Relaxed structures from a DFT study of Mn on Ga's site at the P core of the 30° Shockley partial in GaP (F-43m)

They can include metastable forms and reference structures, such as a clean host or a free molecule. Learned potentials proposed many of the starting structures, and made any amorphous part.

The defect in the dipole's cell (Ga287MnP288, net moment 4 μB), relaxed in r2SCAN:
576
Lattice="20.6184 -18.908 0.9328 19.5518 18.908 -0.8187 0 0 15.4207" pbc="T T T"
P 12.013 9.037 -0.354
Ga 27.618 9.827 -0.27
P 16.522 5.882 -0.185
Ga 25.438 6.67 -0.196
P 18.736 9.026 -0.159
P 25.409 9.028 -0.197
Ga 14.258 9.818 -0.23
Ga 20.964 9.811 -0.15
P 14.286 12.185 -0.202
Ga 23.284 3.528 -0.095
P 23.22 5.886 -0.146
Ga 18.756 6.666 -0.15
P 20.969 12.172 -0.114
Ga 16.528 12.967 -0.126
Ga 23.19 12.959 -0.137
P 23.214 15.319 -0.062
P 16.593 15.329 -0.041
Ga 18.835 16.132 -0.013
P 12.415 -0.537 0.12
Ga 25.829 -2.746 0.225
Ga 12.507 -2.869 0.317
P 30.427 -3.449 0.385
Ga 10.309 -6.063 0.465
Ga 30.409 -5.836 0.475
P 10.34 -3.75 0.486
P 8.066 -6.741 0.583
Ga 5.865 -2.785 0.708
Ga 32.696 -2.703 0.825
P 5.903 -0.41 0.854
Ga 3.754 0.425 0.941
P 39.645 -0.408 1.065
Ga 37.44 0.395 1.121
P 32.87 -0.356 1.23
P 4.053 2.774 1.158
Ga 6.321 3.546 1.22
P 6.381 5.906 1.314
Ga 33.164 3.603 1.443
P 33.199 5.953 1.48
Ga 8.64 6.651 1.481
Ga 10.894 9.855 1.549
P 10.976 2.671 1.592
P 30.952 2.886 1.609
P 13.155 5.88 1.643
Ga 28.757 6.727 1.613
P 28.741 9.074 1.637
P 9.19 -0.616 1.716
Ga 13.2 3.515 1.71
P 26.558 5.9 1.724
Ga 15.394 6.669 1.728
P 15.383 9.033 1.71
Ga 24.297 9.807 1.74
P 17.71 2.741 1.825
P 24.404 2.746 1.835
Ga 19.938 3.525 1.84
Ga 26.614 3.538 1.775
P 19.878 5.883 1.786
Ga 22.103 6.666 1.781
P 22.076 9.025 1.774
Ga 17.619 9.816 1.766
P 17.637 12.178 1.803
P 24.291 12.164 1.773
Ga 19.867 12.967 1.824
P 28.889 -0.391 1.88
Ga 24.535 0.387 1.932
P 19.919 15.329 1.907
Ga 22.145 16.13 1.894
P 15.623 -0.409 2.008
P 22.322 -0.405 1.967
Ga 11.302 0.346 1.995
Ga 17.841 0.386 1.972
P 18.01 -16.144 2.123
Ga 20.232 -15.345 2.091
P 20.235 -3.545 2.104
Ga 15.779 -2.766 2.134
Ga 22.458 -2.761 2.105
P 20.295 -12.984 2.166
Ga 15.863 -12.184 2.225
Ga 22.526 -12.197 2.174
P 22.549 -9.835 2.201
Ga 24.785 -9.052 2.241
Ga 18.088 -9.046 2.205
P 18.068 -6.688 2.189
P 24.779 -6.689 2.215
Ga 20.291 -5.904 2.17
P 26.975 -3.536 2.194
Ga 29.207 -2.71 2.236
Ga 30.942 0.628 2.24
P 15.867 -9.828 2.251
Ga 13.617 -5.943 2.281
Ga 27.015 -5.897 2.283
P 13.586 -3.592 2.256
Ga 9.186 -2.911 2.349
P 29.28 -9.872 2.379
Ga 11.417 -9.078 2.379
P 11.403 -6.729 2.411
P 31.534 -6.671 2.437
Ga 6.952 -5.967 2.525
Ga 33.786 -5.914 2.648
P 6.968 -3.618 2.582
P 33.84 -3.551 2.734
Ga 7.195 0.39 2.675
Ga 36.105 -2.779 2.828
P 2.73 -0.409 2.874
Ga 0.532 0.402 2.924
P 36.339 -0.42 3.031
Ga 34.146 0.362 3.127
P 7.489 2.713 3.135
P 34.247 2.753 3.328
P 9.773 5.827 3.442
Ga 32.095 6.72 3.429
Ga 9.777 3.434 3.451
Ga 29.885 3.695 3.548
P 29.857 6.019 3.542
Ga 12.01 6.658 3.547
P 12.014 9.039 3.503
Ga 14.257 9.824 3.626
Ga 27.631 9.831 3.584
P 14.344 2.737 3.684
P 27.726 2.757 3.695
Ga 16.582 3.526 3.736
P 16.524 5.886 3.672
P 23.226 5.889 3.706
Ga 18.758 6.669 3.707
Ga 25.444 6.679 3.657
P 18.739 9.03 3.696
P 25.415 9.037 3.657
Ga 20.968 9.815 3.705
P 14.279 12.192 3.656
P 20.979 12.178 3.74
Ga 16.521 12.969 3.733
Ga 23.203 12.967 3.718
Ga 27.803 0.373 3.823
P 21.069 2.743 3.777
Ga 23.285 3.529 3.756
P 16.577 15.33 3.824
P 23.255 15.332 3.791
Ga 18.815 16.129 3.848
P 18.993 -0.404 3.894
P 25.606 -0.405 3.898
Ga 14.476 0.387 3.922
Ga 21.203 0.386 3.88
P 21.33 -16.138 4.014
Ga 23.567 -15.339 4.025
Ga 19.116 -2.76 4.023
P 12.241 -0.424 4.047
Ga 16.902 -15.349 4.068
P 16.96 -12.984 4.137
P 23.639 -12.979 4.104
Ga 19.182 -12.196 4.101
P 19.198 -9.834 4.129
Ga 21.426 -9.049 4.125
P 21.411 -6.689 4.106
Ga 16.955 -5.91 4.119
Ga 23.643 -5.908 4.128
P 16.904 -3.551 4.058
P 23.589 -3.549 4.055
Ga 25.818 -2.755 4.087
Ga 25.881 -12.197 4.165
P 25.915 -9.831 4.182
Ga 14.76 -9.059 4.194
P 14.743 -6.707 4.191
P 28.173 -6.669 4.235
P 30.442 -3.446 4.235
Ga 12.444 -2.777 4.156
P 12.545 -9.845 4.275
Ga 28.161 -9.049 4.281
Ga 10.263 -5.91 4.332
Ga 30.414 -5.834 4.327
P 8.061 -6.722 4.438
P 10.228 -3.521 4.358
Ga 5.933 -2.793 4.555
Ga 32.733 -2.734 4.667
P 6.173 -0.425 4.664
Ga 31.01 0.624 4.723
Ga 3.932 0.398 4.766
P 39.58 -0.41 4.939
Ga 37.379 0.397 5.005
P 4.085 2.762 5.003
P 33.061 -0.413 5.074
Ga 6.342 3.536 5.059
P 6.391 5.902 5.158
Ga 33.184 3.609 5.279
P 33.207 5.957 5.338
Ga 8.643 6.661 5.331
P 30.988 2.87 5.427
Ga 10.894 9.861 5.403
P 10.94 2.67 5.485
P 13.148 5.874 5.505
Ga 28.753 6.736 5.493
P 28.741 9.08 5.501
Ga 13.191 3.505 5.58
Ga 26.605 3.543 5.611
P 19.885 5.888 5.641
P 26.554 5.905 5.579
Ga 15.391 6.667 5.584
Ga 22.109 6.669 5.634
P 15.382 9.031 5.564
P 22.078 9.027 5.628
Ga 17.62 9.814 5.62
Ga 24.299 9.807 5.596
P 24.291 12.163 5.633
P 29.065 -0.341 5.725
P 17.728 2.747 5.68
P 24.397 2.747 5.691
Ga 19.951 3.53 5.695
P 17.64 12.177 5.655
Ga 19.871 12.967 5.675
Ga 22.152 16.135 5.735
P 15.677 -0.407 5.818
P 22.3 -0.406 5.832
Ga 17.88 0.391 5.802
Ga 24.504 0.387 5.81
P 19.926 15.329 5.753
Ga 20.22 -15.342 5.949
P 17.995 -16.142 5.982
P 20.29 -12.981 6.022
Ga 22.52 -12.189 6.03
P 18.067 -6.687 6.05
Ga 20.29 -5.904 6.029
P 20.232 -3.546 5.964
P 26.996 -3.518 6.044
Ga 15.783 -2.764 5.973
Ga 22.455 -2.762 5.963
Ga 11.18 0.367 6.047
Ga 15.868 -12.181 6.082
P 15.87 -9.826 6.115
P 22.55 -9.828 6.055
Ga 18.089 -9.045 6.064
Ga 24.786 -9.043 6.097
P 24.786 -6.68 6.07
Ga 13.619 -5.926 6.115
Ga 27.025 -5.884 6.135
P 13.58 -3.568 6.061
Ga 29.235 -2.678 6.083
P 29.281 -9.865 6.233
Ga 11.419 -9.08 6.204
P 11.41 -6.732 6.207
P 31.532 -6.666 6.293
Ga 6.953 -5.971 6.39
Ga 9.161 -2.884 6.401
Ga 33.783 -5.909 6.513
P 6.953 -3.623 6.473
P 33.828 -3.546 6.613
Ga 36.089 -2.767 6.695
P 2.763 -0.401 6.665
Ga 0.559 0.403 6.733
Ga 7.085 0.412 6.705
P 36.27 -0.403 6.929
Ga 34.059 0.42 7.05
P 7.458 2.743 7.009
P 9.163 -0.589 7.08
P 34.235 2.785 7.195
Ga 9.755 3.47 7.325
P 9.764 5.853 7.3
Ga 32.088 6.729 7.284
Ga 29.892 3.593 7.383
P 29.872 5.953 7.389
Ga 12.008 6.67 7.403
P 12.015 9.047 7.357
Ga 27.622 9.832 7.442
P 14.375 2.744 7.537
P 27.708 2.774 7.541
P 16.534 5.897 7.527
Ga 25.441 6.673 7.515
P 25.412 9.031 7.514
Ga 14.261 9.825 7.481
P 14.288 12.19 7.509
Ga 27.879 0.421 7.617
P 21.071 2.743 7.636
Ga 16.6 3.541 7.588
Ga 23.287 3.531 7.615
P 23.223 5.889 7.564
Ga 18.766 6.675 7.562
P 18.741 9.034 7.552
Ga 20.969 9.816 7.561
P 20.972 12.176 7.597
Ga 16.53 12.97 7.584
Ga 23.192 12.961 7.573
P 23.216 15.321 7.649
P 25.665 -0.392 7.725
Ga 14.634 0.4 7.748
Ga 21.188 0.385 7.746
P 16.595 15.331 7.67
Ga 18.836 16.133 7.699
P 18.977 -0.4 7.759
P 21.337 -16.138 7.858
Ga 16.902 -15.346 7.931
Ga 23.574 -15.341 7.865
P 23.641 -12.98 7.95
P 16.89 -3.545 7.913
P 23.598 -3.542 7.908
Ga 19.106 -2.757 7.879
Ga 25.829 -2.746 7.935
P 12.479 -0.434 7.854
P 16.961 -12.983 7.995
Ga 19.183 -12.195 7.959
Ga 25.884 -12.204 8.011
P 19.203 -9.833 7.985
P 25.915 -9.835 8.033
Ga 14.747 -9.045 8.05
Ga 21.43 -9.047 7.981
P 14.724 -6.684 8.047
P 21.418 -6.686 7.961
Ga 16.945 -5.904 7.976
Ga 23.649 -5.902 7.982
Ga 12.499 -2.8 8.005
P 12.526 -9.822 8.134
Ga 28.157 -9.043 8.132
P 28.168 -6.666 8.09
P 30.428 -3.448 8.095
Ga 10.318 -6.053 8.176
Ga 30.409 -5.834 8.184
P 10.352 -3.738 8.191
P 8.072 -6.734 8.293
Ga 5.868 -2.786 8.415
Ga 32.696 -2.702 8.535
P 5.914 -0.409 8.556
Ga 3.763 0.426 8.65
P 39.645 -0.407 8.779
Ga 37.441 0.395 8.833
P 32.87 -0.356 8.94
P 4.054 2.776 8.864
Ga 6.32 3.55 8.924
P 6.38 5.913 9.02
Ga 33.164 3.603 9.154
P 33.2 5.953 9.192
Ga 8.631 6.681 9.185
P 9.232 -0.588 9.347
P 10.983 2.712 9.311
P 30.952 2.887 9.32
Ga 28.759 6.733 9.325
P 28.744 9.081 9.349
Ga 10.894 9.863 9.259
Ga 13.214 3.537 9.422
P 13.162 5.898 9.354
P 26.56 5.904 9.435
Ga 15.402 6.68 9.439
P 15.387 9.042 9.421
P 17.728 2.75 9.54
P 24.406 2.748 9.546
Ga 26.615 3.541 9.486
P 19.886 5.891 9.498
Ga 22.11 6.673 9.492
P 22.082 9.032 9.484
Ga 17.624 9.822 9.477
Ga 24.303 9.815 9.45
P 17.64 12.183 9.514
P 24.3 12.173 9.483
Ga 19.871 12.97 9.535
P 28.888 -0.391 9.59
Ga 24.537 0.389 9.643
Ga 19.951 3.533 9.553
P 19.924 15.332 9.619
Ga 22.151 16.133 9.605
P 15.681 -0.401 9.714
P 22.325 -0.403 9.678
Ga 11.33 0.397 9.716
Ga 17.882 0.395 9.686
P 18.01 -16.144 9.834
Ga 20.232 -15.345 9.801
P 20.237 -3.544 9.814
Ga 15.786 -2.758 9.842
Ga 22.46 -2.759 9.815
P 20.295 -12.984 9.876
Ga 15.863 -12.183 9.935
Ga 22.526 -12.196 9.884
P 22.55 -9.834 9.911
Ga 18.089 -9.045 9.915
P 18.07 -6.687 9.899
P 24.779 -6.688 9.925
Ga 20.293 -5.903 9.88
P 26.974 -3.535 9.904
Ga 29.206 -2.709 9.946
Ga 30.941 0.628 9.95
P 15.869 -9.827 9.96
Ga 24.785 -9.05 9.951
Ga 13.613 -5.908 9.988
Ga 27.015 -5.896 9.993
P 13.576 -3.541 9.955
Ga 9.199 -2.874 10.042
P 29.276 -9.851 10.087
Ga 11.419 -9.066 10.092
P 11.406 -6.713 10.127
P 31.535 -6.665 10.147
Ga 6.962 -5.953 10.233
P 6.983 -3.601 10.289
Ga 33.787 -5.911 10.359
P 33.841 -3.549 10.445
Ga 7.226 0.4 10.358
Ga 36.106 -2.778 10.539
P 2.74 -0.406 10.584
Ga 0.539 0.403 10.636
P 36.339 -0.419 10.742
Ga 34.146 0.362 10.838
P 7.49 2.726 10.834
P 34.248 2.753 11.038
Ga 9.759 3.492 11.143
P 9.764 5.868 11.138
Ga 32.096 6.723 11.139
P 12.016 9.047 11.213
Ga 29.886 3.696 11.259
P 29.857 6.02 11.252
Ga 12.009 6.668 11.255
Ga 14.258 9.828 11.337
Ga 27.636 9.844 11.295
P 14.357 2.747 11.389
P 27.726 2.758 11.406
Ga 16.592 3.535 11.447
P 16.529 5.893 11.382
P 23.23 5.893 11.418
Ga 18.763 6.674 11.418
Ga 25.448 6.686 11.368
P 18.743 9.035 11.406
P 25.42 9.046 11.368
Ga 20.972 9.82 11.416
P 14.28 12.195 11.368
Ga 16.523 12.97 11.444
Ga 23.21 12.973 11.427
Ga 27.802 0.374 11.534
P 21.075 2.745 11.49
Ga 23.29 3.532 11.468
P 20.984 12.183 11.451
P 16.578 15.331 11.535
P 23.266 15.339 11.502
P 19.006 -0.402 11.614
P 25.606 -0.404 11.61
Ga 14.525 0.397 11.603
Ga 21.212 0.388 11.596
Ga 18.817 16.13 11.558
P 21.331 -16.138 11.723
Ga 23.568 -15.339 11.733
Ga 19.118 -2.759 11.733
Ga 16.903 -15.349 11.778
P 16.961 -12.985 11.846
P 23.64 -12.979 11.814
Ga 19.183 -12.196 11.812
P 19.2 -9.834 11.84
Ga 21.427 -9.049 11.835
P 21.412 -6.688 11.817
Ga 16.957 -5.908 11.828
Ga 23.644 -5.907 11.839
P 16.906 -3.551 11.766
P 23.589 -3.549 11.766
Ga 25.819 -2.755 11.798
P 12.293 -0.347 11.765
Ga 25.881 -12.196 11.873
P 25.915 -9.829 11.892
Ga 14.76 -9.052 11.899
P 14.742 -6.698 11.891
P 28.172 -6.665 11.947
P 30.442 -3.444 11.946
Ga 12.453 -2.723 11.878
P 12.546 -9.842 11.985
Ga 28.159 -9.043 11.994
Ga 10.267 -5.875 12.044
Ga 30.414 -5.832 12.038
P 8.069 -6.705 12.149
P 10.234 -3.472 12.067
Ga 5.946 -2.78 12.264
Ga 32.733 -2.733 12.378
P 6.206 -0.414 12.368
Ga 31.009 0.624 12.434
Ga 3.952 0.398 12.474
P 39.582 -0.409 12.648
Ga 37.381 0.398 12.715
P 4.086 2.763 12.711
P 33.06 -0.413 12.785
Ga 6.34 3.537 12.765
P 6.392 5.903 12.866
Ga 33.185 3.608 12.989
P 33.207 5.957 13.047
Ga 8.642 6.665 13.044
P 10.881 2.649 13.109
P 30.988 2.87 13.136
Ga 10.894 9.862 13.115
P 13.135 5.856 13.21
Ga 28.753 6.738 13.203
P 28.741 9.083 13.211
Ga 13.152 3.475 13.27
Ga 26.606 3.544 13.322
P 26.554 5.906 13.29
Ga 15.382 6.655 13.293
Ga 22.11 6.671 13.345
P 15.377 9.023 13.274
P 22.081 9.031 13.339
Ga 17.617 9.81 13.331
Ga 24.303 9.814 13.306
P 24.298 12.173 13.344
P 29.065 -0.341 13.436
P 17.725 2.745 13.391
P 24.398 2.747 13.403
Ga 19.949 3.529 13.407
P 19.885 5.888 13.352
P 17.639 12.174 13.365
Ga 19.87 12.966 13.385
Ga 22.154 16.136 13.443
P 15.675 -0.411 13.527
P 22.301 -0.406 13.549
Ga 17.878 0.389 13.518
Ga 24.504 0.387 13.524
P 19.927 15.329 13.462
P 17.997 -16.142 13.693
Ga 20.222 -15.342 13.66
P 20.291 -12.981 13.732
Ga 22.521 -12.189 13.741
Ga 20.29 -5.904 13.739
P 20.232 -3.546 13.676
Ga 15.785 -2.768 13.682
Ga 22.455 -2.762 13.675
Mn 11.135 0.352 13.748
Ga 15.868 -12.181 13.789
P 15.87 -9.825 13.819
P 22.55 -9.828 13.766
Ga 18.09 -9.045 13.773
Ga 24.787 -9.045 13.809
P 18.067 -6.686 13.76
P 24.786 -6.681 13.781
Ga 13.62 -5.93 13.819
Ga 27.025 -5.884 13.848
P 13.581 -3.573 13.767
P 26.996 -3.518 13.757
Ga 29.235 -2.678 13.794
P 29.28 -9.863 13.946
Ga 11.418 -9.075 13.912
P 11.407 -6.725 13.914
P 31.531 -6.666 14.005
Ga 6.962 -5.954 14.101
Ga 9.179 -2.835 14.125
Ga 33.782 -5.909 14.225
P 6.969 -3.599 14.187
P 33.828 -3.546 14.323
Ga 36.089 -2.767 14.405
P 2.769 -0.401 14.37
Ga 0.563 0.403 14.44
Ga 7.09 0.412 14.434
P 36.27 -0.403 14.638
P 7.444 2.743 14.719
Ga 34.059 0.42 14.76
P 9.178 -0.539 14.899
P 34.235 2.785 14.905
Ga 9.75 3.431 15.004
P 9.764 5.828 15.004
Ga 32.088 6.727 14.992
Ga 29.892 3.592 15.093
P 29.872 5.951 15.098
Ga 12.003 6.656 15.111
P 14.341 2.716 15.236
Ga 27.88 0.42 15.328
P 21.067 2.74 15.348
P 27.708 2.773 15.251
Ga 16.573 3.522 15.292
P 25.666 -0.393 15.437
Ga 14.568 0.363 15.437
P 18.965 -0.403 15.477
Ga 21.179 0.383 15.46
P 21.339 -16.139 15.569
Ga 16.902 -15.346 15.64
Ga 23.577 -15.342 15.577
P 16.887 -3.547 15.625
P 23.598 -3.543 15.619
Ga 19.103 -2.76 15.59
P 16.961 -12.982 15.704
P 23.643 -12.981 15.661
Ga 19.183 -12.195 15.669
Ga 25.887 -12.208 15.723
P 19.202 -9.833 15.696
P 25.916 -9.838 15.746
Ga 21.429 -9.047 15.692
P 21.417 -6.687 15.672
Ga 16.944 -5.906 15.686
Ga 23.648 -5.903 15.693
P 12.526 -9.824 15.839
Ga 14.749 -9.051 15.756
Ga 28.159 -9.049 15.849
P 14.725 -6.694 15.751
P 28.169 -6.67 15.803
